Relaxed crystal structures

Cs2CuFeO4 (I-4), relaxed in r2SCAN+U:
{"group": "I-4", "cell": {"a": 6.04, "c": 7.93}, "sites": [["Fe", "2a", 0, 0, 0], ["Cu", "2c", 0, 0.5, 0.25], ["Cs", "2b", 0, 0, 0.5], ["Cs", "2d", 0, 0.5, 0.75], ["O", "8g", 0.0668, 0.2386, 0.1307]]}
